Relaxed structures: Cu6SnMoS8

Hydrostatic pressure was applied to Cu6SnMoS8. The atoms and the lattice relaxed at each pressure.

Cu6SnMoS8 (F-43m), relaxed in HSE06 (VASP):
{"group": "F-43m", "cell": {"a": 10.878}, "sites": [["Cu", "24f", 0, 0, 0.2512], ["Mo", "4a", 0, 0, 0], ["S", "16e", 0.1185, 0.1185, 0.1185], ["S", "16e", 0.1215, 0.1215, 0.6215], ["Sn", "4d", 0.25, 0.25, 0.75]]}

Cu6SnMoS8 (F-43m), at 2 GPa, relaxed in HSE06 (VASP):
{"group": "F-43m", "cell": {"a": 10.762}, "sites": [["Cu", "24f", 0, 0, 0.2514], ["Mo", "4a", 0, 0, 0], ["S", "16e", 0.1198, 0.1198, 0.1198], ["S", "16e", 0.121, 0.121, 0.621], ["Sn", "4d", 0.25, 0.25, 0.75]]}

Cu6SnMoS8 (F-43m), at 2 GPa, relaxed in PBEsol (VASP):
{"group": "F-43m", "cell": {"a": 10.609}, "sites": [["Cu", "24f", 0, 0, 0.2508], ["Mo", "4a", 0, 0, 0], ["S", "16e", 0.1183, 0.1183, 0.6183], ["S", "16e", 0.1225, 0.1225, 0.1225], ["Sn", "4d", 0.25, 0.25, 0.75]]}

Cu6SnMoS8 (F-43m), at 2 GPa, relaxed in r2SCAN (VASP):
{"group": "F-43m", "cell": {"a": 10.689}, "sites": [["Cu", "24f", 0, 0, 0.2509], ["Mo", "4a", 0, 0, 0], ["S", "16e", 0.1194, 0.1194, 0.6194], ["S", "16e", 0.1218, 0.1218, 0.1218], ["Sn", "4d", 0.25, 0.25, 0.75]]}

Cu6SnMoS8 (F-43m), at 4 GPa, relaxed in HSE06 (VASP):
{"group": "F-43m", "cell": {"a": 10.661}, "sites": [["Cu", "24f", 0, 0, 0.2515], ["Mo", "4a", 0, 0, 0], ["S", "16e", 0.1207, 0.1207, 0.6207], ["S", "16e", 0.1209, 0.1209, 0.1209], ["Sn", "4d", 0.25, 0.25, 0.75]]}

Cu6SnMoS8 (F-43m), at 4 GPa, relaxed in PBEsol (VASP):
{"group": "F-43m", "cell": {"a": 10.521}, "sites": [["Cu", "24f", 0, 0, 0.2508], ["Mo", "4a", 0, 0, 0], ["S", "16e", 0.1181, 0.1181, 0.6181], ["S", "16e", 0.1236, 0.1236, 0.1236], ["Sn", "4d", 0.25, 0.25, 0.75]]}

Cu6SnMoS8 (F-43m), at 4 GPa, relaxed in r2SCAN (VASP):
{"group": "F-43m", "cell": {"a": 10.597}, "sites": [["Cu", "24f", 0, 0, 0.251], ["Mo", "4a", 0, 0, 0], ["S", "16e", 0.1192, 0.1192, 0.6192], ["S", "16e", 0.1229, 0.1229, 0.1229], ["Sn", "4d", 0.25, 0.25, 0.75]]}

Cu6SnMoS8 (F-43m), at 6 GPa, relaxed in HSE06 (VASP):
{"group": "F-43m", "cell": {"a": 10.573}, "sites": [["Cu", "24f", 0, 0, 0.2515], ["Mo", "4a", 0, 0, 0], ["S", "16e", 0.1203, 0.1203, 0.6203], ["S", "16e", 0.122, 0.122, 0.122], ["Sn", "4d", 0.25, 0.25, 0.75]]}

Cu6SnMoS8 (F-43m), at 6 GPa, relaxed in PBEsol (VASP):
{"group": "F-43m", "cell": {"a": 10.442}, "sites": [["Cu", "24f", 0, 0, 0.2508], ["Mo", "4a", 0, 0, 0], ["S", "16e", 0.1179, 0.1179, 0.6179], ["S", "16e", 0.1246, 0.1246, 0.1246], ["Sn", "4d", 0.25, 0.25, 0.75]]}

Cu6SnMoS8 (F-43m), at 6 GPa, relaxed in r2SCAN (VASP):
{"group": "F-43m", "cell": {"a": 10.515}, "sites": [["Cu", "24f", 0, 0, 0.2511], ["Mo", "4a", 0, 0, 0], ["S", "16e", 0.1189, 0.1189, 0.6189], ["S", "16e", 0.1239, 0.1239, 0.1239], ["Sn", "4d", 0.25, 0.25, 0.75]]}

Cu6SnMoS8 (F-43m), at 8 GPa, relaxed in HSE06 (VASP):
{"group": "F-43m", "cell": {"a": 10.494}, "sites": [["Cu", "24f", 0, 0, 0.2515], ["Mo", "4a", 0, 0, 0], ["S", "16e", 0.12, 0.12, 0.62], ["S", "16e", 0.123, 0.123, 0.123], ["Sn", "4d", 0.25, 0.25, 0.75]]}

Cu6SnMoS8 (F-43m), at 8 GPa, relaxed in PBEsol (VASP):
{"group": "F-43m", "cell": {"a": 10.37}, "sites": [["Cu", "24f", 0, 0, 0.2508], ["Mo", "4a", 0, 0, 0], ["S", "16e", 0.1178, 0.1178, 0.6178], ["S", "16e", 0.1256, 0.1256, 0.1256], ["Sn", "4d", 0.25, 0.25, 0.75]]}

Cu6SnMoS8 (F-43m), at 8 GPa, relaxed in r2SCAN (VASP):
{"group": "F-43m", "cell": {"a": 10.441}, "sites": [["Cu", "24f", 0, 0, 0.2512], ["Mo", "4a", 0, 0, 0], ["S", "16e", 0.1187, 0.1187, 0.6187], ["S", "16e", 0.1248, 0.1248, 0.1248], ["Sn", "4d", 0.25, 0.25, 0.75]]}
